Relaxed surfaces of ZnGeN2 (Pna21)

Miller indices refer to the conventional cell with roughly a = 5.5 Å, b = 6.4 Å, c = 5.2 Å. A slab's termination, or an adsorbate's site, needn't be the most stable one. Unless it was free, the lattice is the bulk crystal's, which may come from another functional.

A (102) slab (20 Ge, 40 N and 20 Zn atoms), relaxed in r2SCAN with the first 30 atoms held:
80
Lattice="6.4248 0 0 0 12.0655 0 0 0 25.4217" pbc="T T F"
N 2.311 5.082 10.714
Ge 0.806 6.181 10.81
Zn 4.013 6.214 10.79
Zn 2.412 11.424 11.182
Ge 5.619 11.46 11.169
N 2.505 9.388 11.344
N 5.523 9.619 11.426
N 3.919 2.706 11.654
N 0.902 2.624 11.885
Ge 2.406 3.723 11.981
Zn 5.624 3.756 11.961
Ge 4.018 9.002 12.34
Zn 0.8 8.965 12.353
N 0.707 6.93 12.515
N 4.114 7.16 12.597
N 5.718 0.247 12.825
N 2.311 0.165 13.056
Zn 4.013 1.297 13.132
Ge 0.806 1.264 13.152
Zn 2.412 6.506 13.524
Ge 5.619 6.543 13.511
N 2.505 4.471 13.686
N 5.523 4.702 13.768
N 3.919 9.854 13.996
N 0.902 9.772 14.226
Ge 2.406 10.871 14.323
Zn 5.624 10.904 14.303
Zn 0.8 4.048 14.695
Ge 4.018 4.084 14.682
N 0.707 2.012 14.857
N 3.964 0.554 6.88
N 0.879 0.429 7.262
Zn 5.607 1.321 7.438
Ge 2.47 1.192 7.508
N 0.668 4.706 7.819
Ge 3.518 6.609 7.771
Zn 1.037 6.533 7.872
Zn 3.977 10.924 7.929
N 4.091 4.929 7.977
N 5.665 10.127 8.272
N 2.291 10.03 8.363
Ge 0.777 11.06 8.45
Zn 2.355 4.203 8.687
Ge 5.617 4.344 8.793
N 2.504 2.241 9.031
N 5.531 2.49 9.1
N 3.909 7.618 9.328
Zn 5.608 8.674 9.541
N 0.91 7.578 9.55
Ge 2.428 8.716 9.599
Zn 0.784 1.803 10.002
Ge 4.044 1.841 10.005
N 0.716 11.852 10.213
N 4.106 0.033 10.33
N 5.711 5.173 10.53
N 4.095 2.239 14.967
N 5.709 7.379 15.199
N 2.345 7.35 15.474
Ge 0.784 8.397 15.51
Zn 4.067 8.536 15.484
Ge 5.622 1.632 15.845
Zn 2.397 1.556 15.907
N 2.45 11.612 16.052
N 5.487 11.878 16.13
N 3.939 4.879 16.339
Zn 5.605 5.947 16.644
Ge 2.503 5.936 16.663
N 0.914 5 16.792
Zn 0.704 11.055 16.772
Ge 3.966 11.406 17.186
N 0.631 9.09 17.286
N 4.15 9.551 17.325
N 5.744 2.554 17.453
Ge 0.912 3.322 17.585
Zn 3.986 3.269 17.615
N 2.347 2.376 17.837
Zn 2.434 8.866 17.907
N 3.371 7.04 18.121
N 4.605 7.062 18.062
Ge 5.513 8.947 18.557

A (102) slab (20 Ge, 40 N and 20 Zn atoms), relaxed in r2SCAN with the first 32 atoms held:
80
Lattice="6.4248 0 0 0 12.0655 0 0 0 25.2902" pbc="T T F"
Zn 0.8 1.817 10.496
Ge 4.018 1.854 10.483
N 4.114 0.013 10.74
N 0.707 11.847 10.658
N 5.718 5.164 10.967
N 2.311 5.082 11.198
Ge 0.806 6.181 11.295
Zn 4.013 6.214 11.274
Zn 2.412 11.424 11.666
Ge 5.619 11.46 11.654
N 2.505 9.388 11.829
N 5.523 9.619 11.911
N 3.919 2.706 12.138
N 0.902 2.624 12.369
Zn 5.624 3.756 12.445
Ge 2.406 3.723 12.466
Zn 0.8 8.965 12.837
Ge 4.018 9.002 12.825
N 0.707 6.93 12.999
N 4.114 7.16 13.081
N 5.718 0.247 13.309
N 2.311 0.165 13.54
Ge 0.806 1.264 13.637
Zn 4.013 1.297 13.616
Zn 2.412 6.506 14.008
Ge 5.619 6.543 13.996
N 2.505 4.471 14.17
N 5.523 4.702 14.252
N 3.919 9.854 14.48
N 0.902 9.772 14.711
Ge 2.406 10.871 14.807
Zn 5.624 10.904 14.787
N 2.545 7.167 7.124
Ge 6.119 9.029 7.076
N 5.529 7.358 7.24
Zn 2.16 8.982 7.184
N 3.97 0.492 7.396
Zn 0.828 6.427 7.625
N 0.887 0.419 7.704
Zn 5.602 1.336 7.913
Ge 2.483 1.199 7.98
Ge 4.021 6.731 8.095
N 0.716 4.693 8.381
N 4.091 4.943 8.481
N 5.702 10.058 8.623
Zn 4.023 11.098 8.826
N 2.295 10.019 8.854
Ge 0.768 11.112 8.941
Zn 2.404 4.284 9.205
Ge 5.615 4.328 9.269
N 2.492 2.243 9.506
N 5.527 2.475 9.587
N 3.924 7.625 9.809
N 0.894 7.564 10.082
Ge 2.404 8.6 10.125
Zn 5.626 8.616 10.085
Zn 0.826 4.056 15.15
Ge 3.996 4.096 15.168
N 0.738 2.015 15.353
N 4.09 2.252 15.425
N 5.72 7.341 15.647
Ge 0.793 8.356 15.913
Zn 4.014 8.392 15.895
N 2.325 7.363 15.986
Ge 5.612 1.676 16.322
Zn 2.442 1.525 16.418
N 2.565 11.505 16.586
N 5.488 11.934 16.592
N 3.92 4.96 16.841
Zn 5.675 5.772 16.88
N 0.959 4.944 17.15
Zn 0.782 11.338 17.259
N 5.072 9.434 17.378
N 6.283 9.461 17.425
Ge 2.504 6.098 17.492
Ge 4.094 11.38 17.835
N 5.728 2.562 17.938
Ge 0.915 3.327 18.013
Zn 3.968 3.344 18.088
N 2.35 2.369 18.293

A (112) slab (20 Ge, 40 N and 20 Zn atoms), relaxed in r2SCAN with the first 31 atoms held:
80
Lattice="8.4228 0 0 -1.3787 9.7957 0 0 0 24.8143" pbc="T T F"
N 0.343 2.985 10.427
Zn 5.117 3.975 10.464
N 5.666 7.489 10.468
N 5.89 2.126 10.759
Zn 3.838 8.283 10.832
Ge 2.106 3.071 11.033
N 2.533 6.714 10.953
N 2.757 1.35 11.244
Ge 0.876 7.429 11.37
Ge 7.547 2.187 11.585
N -0.343 6.038 11.579
Ge 6.317 6.545 11.922
N 8.08 0.45 12.01
Zn 4.585 1.329 12.116
N 5.244 5.049 12.197
Zn 3.306 5.636 12.485
N 3.865 9.257 12.627
Zn 1.595 0.451 12.664
N 2.144 3.965 12.669
Zn 0.316 4.758 13.033
N 0.989 8.397 12.96
N 7.434 3.189 13.153
Ge 5.628 9.343 13.233
N 6.279 7.621 13.444
Ge 5.777 3.905 13.571
N 4.558 2.514 13.779
Ge 2.646 8.458 13.785
Ge 2.795 3.02 14.123
N 3.179 6.721 14.21
Zn -0.316 7.6 14.316
N 1.722 1.525 14.397
N -0.309 3.305 7.143
Ge 1.235 4.295 7.194
Ge 5.774 9.063 7.238
N 6.704 7.532 7.626
N 5.245 2.374 7.81
Ge 6.501 3.637 7.78
Zn 3.421 8.313 7.973
Zn 3.326 2.74 8.101
N 2.157 1.207 8.194
N 3.883 6.484 8.198
Zn 0.016 7.355 8.425
Zn 0.379 1.86 8.504
N 1.013 5.656 8.523
N 7.407 0.409 8.73
Ge 5.633 6.592 8.797
Ge 5.773 1.193 9.146
N 6.312 4.9 9.077
Ge 2.677 5.729 9.374
N 3.156 9.604 9.364
Ge 2.728 0.334 9.652
N 3.182 3.989 9.794
Zn -0.257 4.844 9.951
N 0.353 8.565 9.98
Zn 6.826 9.163 10.275
Zn -0.197 2.073 14.658
Zn 5.09 6.674 14.833
N 7.074 0.373 14.903
N 0.305 5.728 14.854
N 5.828 4.841 15.138
Zn 5.248 1.248 15.333
N 2.595 9.499 15.348
Ge 2.081 5.829 15.514
N 2.719 4.104 15.663
Ge 2.317 0.501 15.885
N -0.211 8.842 15.929
Ge 7.442 4.968 15.984
Zn 4.521 3.847 16.374
Ge 6.494 9.325 16.41
N 6.042 7.349 16.527
N -0.324 3.358 16.633
Zn 2.914 8.269 16.768
Zn 1.581 2.963 16.983
N 6.971 6.628 17.04
N 5.233 2.279 17.083
N 2.102 6.642 17.175
Zn 0.365 7.463 17.23
N 2.445 1.367 17.43
Ge 6.94 2.076 17.386
N 7.652 0.535 17.854

A (103) slab (28 Ge, 56 N and 28 Zn atoms), relaxed in r2SCAN with the first 40 atoms held:
112
Lattice="6.4248 0 0 0 17.1436 0 0 0 25.3767" pbc="T T F"
Ge 0.806 5.348 10.73
Zn 4.013 5.384 10.714
N 0.707 11.048 10.873
N 4.114 11.265 10.985
Zn 0.8 13.086 10.99
Ge 4.018 13.124 10.982
N 3.919 1.79 11.09
N 0.902 1.677 11.308
Zn 5.624 2.788 11.538
Ge 2.406 2.753 11.554
N 2.505 8.452 11.697
N 5.523 8.67 11.809
Zn 2.412 10.491 11.814
Ge 5.619 10.529 11.806
N 5.718 16.338 11.914
N 2.311 16.225 12.132
Ge 0.806 0.157 12.378
Zn 4.013 0.192 12.362
N 0.707 5.857 12.521
N 4.114 6.074 12.633
Zn 0.8 7.895 12.638
Ge 4.018 7.933 12.631
N 3.919 13.742 12.739
N 0.902 13.63 12.956
Ge 2.406 14.705 13.202
Zn 5.624 14.74 13.186
N 2.505 3.261 13.345
N 5.523 3.478 13.458
Zn 2.412 5.299 13.462
Ge 5.619 5.337 13.455
N 5.718 11.146 13.563
N 2.311 11.034 13.78
Ge 0.806 12.109 14.026
Zn 4.013 12.145 14.01
N 0.707 0.665 14.169
N 4.114 0.883 14.282
Zn 0.8 2.704 14.286
Ge 4.018 2.742 14.279
N 3.919 8.551 14.387
N 0.902 8.438 14.604
N 5.682 14.854 6.895
N 2.33 14.699 7.271
Zn 4.037 15.529 7.546
N 0.669 4.325 7.571
Ge 0.738 15.429 7.613
N 4.104 4.493 7.715
Zn 5.682 13.017 7.674
Ge 3.524 6.174 7.803
Zn 1.049 6.115 7.885
Zn 2.382 3.524 7.972
N 0.924 12.101 8.038
N 3.979 12.245 7.96
Ge 2.424 13.117 8.259
N 2.491 1.705 8.482
Ge 5.616 3.762 8.477
N 5.549 1.937 8.604
N 5.703 9.632 8.817
N 2.333 9.521 8.86
Zn 4.018 10.554 8.886
Ge 0.828 10.556 9.017
Zn 0.805 1.161 9.227
Ge 4.026 1.208 9.289
N 0.704 16.261 9.257
N 4.11 16.474 9.341
N 3.918 6.984 9.459
N 0.916 6.912 9.673
Zn 5.621 7.989 9.801
Ge 2.425 8.034 9.873
N 2.495 13.667 10.102
Zn 2.425 15.691 10.15
N 5.53 13.881 10.247
Ge 5.595 15.713 10.163
N 5.709 4.411 10.295
N 2.317 4.308 10.561
Zn 5.609 9.513 14.772
Ge 2.417 9.502 14.853
N 2.495 15.207 15.016
Zn 2.389 0.135 15.092
Ge 5.638 0.165 15.111
N 5.536 15.428 15.126
N 5.692 5.944 15.238
N 2.347 5.874 15.498
Ge 0.779 6.879 15.684
Zn 4.062 7.052 15.732
N 0.699 12.658 15.853
N 3.931 3.299 16.026
N 4.087 12.867 16.028
Zn 0.795 14.693 16.006
Ge 4.019 14.758 15.956
N 0.905 3.283 16.364
Ge 2.444 4.272 16.45
Zn 5.631 4.296 16.461
Zn 2.417 11.967 16.544
Ge 5.582 11.984 16.498
N 2.431 10.025 16.663
N 5.723 0.786 16.883
N 5.461 10.262 16.864
Zn 3.965 1.583 17.036
N 2.261 0.714 17.19
Zn 0.691 9.316 17.273
N 0.613 7.337 17.531
N 4.115 7.835 17.647
Ge 0.714 1.836 17.718
N 3.912 15.378 17.678
Ge 2.299 16.153 17.851
Zn 5.669 16.186 17.912
N 3.353 5.187 18.049
N 4.581 5.209 18.008
Ge 3.867 9.699 17.991
N 0.855 15.169 17.998
Zn 2.419 7.019 18.12
Ge 5.467 7.035 18.764

A (122) slab (24 Ge, 48 N and 24 Zn atoms), relaxed in r2SCAN with the first 39 atoms held:
96
Lattice="8.2578 0 0 -3.259 11.617 0 0 0 25.9373" pbc="T T F"
Zn 6.494 0.852 10.755
Zn -0.51 3.758 10.758
Ge 0.737 6.627 10.775
Ge 1.983 9.53 10.771
N 3.62 8.933 11.398
N 0.021 0.262 11.511
N 2.26 5.913 11.583
N 1.163 3.051 11.699
Zn 3.619 0.349 12.021
Ge 4.866 3.29 12.011
Ge 6.111 6.193 12.007
Zn -0.894 9.06 12.018
N -0.509 7.054 12.094
N 6.389 4.359 12.159
N 0.891 10.001 12.207
N 5.292 1.498 12.275
Zn 3.235 7.362 12.647
Ge 0.737 1.52 12.667
Ge 1.983 4.423 12.664
Zn 4.489 10.267 12.65
N 3.62 3.826 13.29
N 5.019 6.772 13.403
N 2.26 0.805 13.475
N -2.096 9.561 13.591
Ge 6.111 1.086 13.9
Zn -0.894 3.953 13.91
Zn 0.36 6.858 13.913
Ge 1.607 9.8 13.903
N -0.509 1.947 13.986
N 0.891 4.893 14.099
N 3.13 10.869 14.051
N 2.033 8.007 14.167
Zn 3.235 2.254 14.54
Zn 4.489 5.16 14.543
Ge 5.736 8.029 14.559
Ge -1.276 10.932 14.556
N 0.361 10.335 15.183
N 5.019 1.664 15.296
N -0.999 7.315 15.368
Zn -1.546 11.13 7.376
N 5.772 4.394 7.738
N 0.11 10.417 7.652
N 4.535 1.59 7.839
N 1.382 2.945 8.29
N 2.759 5.655 8.251
N 0.256 0.143 8.421
Zn 2.687 7.542 8.392
N 4.216 8.667 8.361
Ge -0.058 1.944 8.511
Ge 1.309 4.734 8.482
Zn 3.678 10.485 8.451
Ge 4.057 0.142 8.743
Ge 5.18 2.99 8.716
Zn 6.332 5.662 8.965
Zn -0.325 9.082 8.962
N 6.856 2.417 9.569
N -0.02 5.389 9.596
N 2.256 11.02 9.702
N 1.192 8.134 9.779
Ge 4.853 8.413 10.04
Zn 2.456 2.502 10.134
Zn 3.64 5.428 10.079
N 2.769 0.538 10.181
Ge -2.096 11.289 10.182
N 4.162 3.494 10.297
N -1.847 9.456 10.252
N 5.308 6.618 10.363
N 6.153 4.425 15.465
Zn 0.349 1.749 15.817
Ge 1.553 4.704 15.82
Ge 2.882 7.634 15.804
Zn 4.131 10.45 15.796
N 4.515 8.469 15.904
N 3.081 5.782 15.983
N -2.373 11.411 15.981
N 1.975 2.913 16.052
Zn 4.482 0.043 16.444
Zn -0.05 8.838 16.444
Ge 5.761 2.905 16.486
Ge -1.339 5.798 16.486
N 0.314 5.219 17.081
N 7.249 2.203 17.237
N 1.858 8.272 17.264
Ge 3.032 2.329 17.426
N 2.851 10.95 17.394
Zn 4.3 5.258 17.504
Zn 5.724 8.185 17.629
N 4.445 3.35 17.722
N 3.115 0.627 17.826
N 5.813 6.318 17.838
Ge -1.652 11.175 17.781
Zn 1.044 6.71 17.85
N -1.18 9.44 17.903
Ge 7.226 0.64 18.069
Ge 2.273 9.614 18.573
N 0.331 0.047 18.978
